Relaxed point defects in Eu3Zn2Sb4 (C2/m)

Each is one defect in a periodic cell, named by the atoms that it adds and removes. Nearby atoms may have rearranged, and its site needn't be the most stable one. Unless it was free, the lattice is the bulk crystal's, which may come from another functional.

One Eu vacancy (Eu17Sb24Zn12, net moment 116.5 μB), relaxed in r2SCAN+rVV10:
53
Lattice="5.4603 0 -13.2767 10.9717 -6.8114 -6.6546 -10.9717 -6.8114 6.6546" pbc="T T T"
Eu 13.14 -6.811 -17.402
Sb 10.839 -6.811 -14.687
Zn 8.241 -11.354 -13.438
Zn 8.311 -6.811 -13.442
Zn 8.241 -2.269 -13.438
Zn 10.876 -9.063 -13.124
Zn 10.876 -4.559 -13.124
Sb 8.34 -9.076 -11.921
Sb 8.34 -4.547 -11.921
Sb 4.724 -11.467 -11.35
Sb 4.634 -6.811 -11.272
Sb 4.724 -2.156 -11.35
Eu 2.087 -9.096 -10.638
Eu 2.087 -4.527 -10.638
Eu 10.265 -6.811 -10.533
Eu 6.123 -9.075 -9.283
Eu 6.123 -4.547 -9.283
Sb 3.586 -11.354 -8.704
Sb 3.586 -2.269 -8.704
Sb 3.49 -6.811 -8.628
Sb -0.144 -9.084 -7.988
Sb -0.144 -4.538 -7.988
Sb 8.099 -6.811 -7.939
Zn 5.557 -6.811 -6.845
Eu 2.73 -9.121 -6.638
Eu 2.73 -4.502 -6.638
Eu 2.73 0 -6.638
Zn -0.097 -6.811 -6.431
Sb 5.604 -9.084 -5.289
Sb -2.639 -6.811 -5.337
Sb 5.604 -4.538 -5.289
Sb 1.874 -11.354 -4.572
Sb 1.97 -6.811 -4.648
Sb 1.874 -2.269 -4.572
Eu -0.663 -9.075 -3.994
Eu -0.663 -4.547 -3.994
Eu -4.805 -6.811 -2.743
Eu 3.373 -9.096 -2.639
Eu 3.373 -4.527 -2.639
Sb 0.826 -6.811 -2.005
Sb 0.737 -11.467 -1.927
Sb 0.737 -2.156 -1.927
Sb -2.88 -9.076 -1.355
Sb -2.88 -4.547 -1.355
Zn -5.416 -9.063 -0.153
Zn -5.416 -4.559 -0.153
Eu 0 -9.077 0
Eu 0 -4.546 0
Zn -2.78 -11.354 0.161
Zn -2.85 -6.811 0.166
Zn -2.78 -2.269 0.161
Sb -5.378 -6.811 1.41
Eu -7.68 -6.811 4.125

One Zn vacancy (Eu18Sb24Zn11, net moment 123 μB), relaxed in r2SCAN+rVV10:
53
Lattice="5.4603 0 -13.2767 10.9717 -6.8114 -6.6546 -10.9717 -6.8114 6.6546" pbc="T T T"
Eu 13.059 -6.811 -17.303
Sb 10.851 -6.811 -14.658
Zn 8.321 -6.811 -13.411
Zn 10.89 -9.052 -13.156
Zn 10.89 -4.571 -13.156
Sb 8.347 -9.09 -11.906
Sb 8.347 -4.533 -11.906
Sb 4.626 -11.336 -11.28
Sb 4.631 -6.811 -11.281
Sb 4.626 -2.287 -11.28
Eu 2.014 -9.089 -10.571
Eu 10.336 -6.811 -10.638
Eu 2.014 -4.534 -10.571
Eu 6.105 -9.08 -9.292
Eu 6.105 -4.543 -9.292
Sb 3.526 -11.345 -8.623
Sb 3.525 -6.811 -8.642
Sb 3.526 -2.278 -8.623
Sb 8.085 -6.811 -8.017
Sb -0.168 -9.153 -7.947
Sb -0.168 -4.47 -7.947
Zn -2.633 -9.025 -6.762
Zn 5.547 -6.811 -6.819
Zn -2.633 -4.598 -6.762
Eu 10.96 -6.811 -6.654
Eu 2.7 -9.064 -6.618
Eu 2.7 -4.559 -6.618
Sb 5.609 -9.077 -5.303
Sb 5.609 -4.546 -5.303
Sb -2.728 -6.811 -5.207
Sb 1.937 -11.367 -4.623
Sb 1.877 -6.811 -4.615
Sb 1.937 -2.256 -4.623
Eu -0.595 -9.021 -4.118
Eu -0.595 -4.602 -4.118
Eu -4.881 -6.811 -2.666
Eu 3.399 -9.058 -2.645
Eu 3.399 -4.565 -2.645
Sb 0.829 -11.345 -1.991
Sb 0.86 -6.811 -1.989
Sb 0.829 -2.278 -1.991
Sb -2.871 -9.07 -1.405
Sb -2.871 -4.553 -1.405
Zn -5.401 -9.078 -0.159
Zn -5.401 -4.545 -0.159
Eu 0.002 -9.075 -0.01
Eu -8.231 -6.811 0.031
Eu 0.002 -4.547 -0.01
Zn -2.826 -11.324 0.142
Zn -2.835 -6.811 0.147
Zn -2.826 -2.299 0.142
Sb -5.358 -6.811 1.381
Eu -7.514 -6.811 4.113

One Sb vacancy (Eu18Sb23Zn12, net moment 123.9 μB), relaxed in r2SCAN+rVV10:
53
Lattice="5.4603 0 -13.2767 10.9717 -6.8114 -6.6546 -10.9717 -6.8114 6.6546" pbc="T T T"
Eu 13.086 -6.811 -17.259
Sb 10.831 -6.811 -14.657
Zn 7.951 -6.811 -13.57
Zn 8.243 -11.347 -13.439
Zn 8.243 -2.276 -13.439
Zn 10.876 -9.048 -13.138
Zn 10.876 -4.575 -13.138
Sb 8.347 -9.073 -11.944
Sb 8.347 -4.55 -11.944
Sb 4.669 -11.31 -11.316
Sb 4.665 -6.811 -11.262
Sb 4.669 -2.313 -11.316
Eu 10.344 -6.811 -10.681
Eu 2.085 -9.081 -10.594
Eu 2.085 -4.542 -10.594
Eu 6.123 -9.088 -9.297
Eu 6.123 -4.535 -9.297
Sb 3.555 -11.311 -8.611
Sb 3.548 -6.811 -8.627
Sb 3.555 -2.311 -8.611
Sb -0.162 -9.089 -7.974
Sb 8.085 -6.811 -8.033
Sb -0.162 -4.534 -7.974
Zn 5.57 -6.811 -6.794
Eu 10.95 -6.811 -6.685
Eu 2.71 -8.986 -6.557
Eu 2.71 -4.637 -6.557
Zn -0.03 -6.811 -6.465
Sb 5.634 -9.081 -5.267
Sb -2.676 -6.811 -5.308
Sb 5.634 -4.542 -5.267
Sb 1.938 -11.353 -4.649
Sb 1.938 -2.27 -4.649
Sb 1.65 -6.811 -4.339
Eu -0.693 -9.101 -4.077
Eu -0.693 -4.522 -4.077
Eu -4.873 -6.811 -2.677
Eu 3.361 -9.053 -2.61
Eu 3.361 -4.57 -2.61
Sb 0.779 -11.293 -2.014
Sb 0.779 -2.33 -2.014
Sb -2.852 -9.057 -1.388
Sb -2.852 -4.566 -1.388
Zn -5.412 -9.079 -0.127
Zn -5.412 -4.544 -0.127
Eu 0.033 -8.982 -0.035
Eu -8.228 -6.811 0.003
Eu 0.033 -4.641 -0.035
Zn -2.801 -11.337 0.139
Zn -2.801 -2.286 0.139
Zn -2.83 -6.811 0.178
Sb -5.351 -6.811 1.398
Eu -7.606 -6.811 4.034
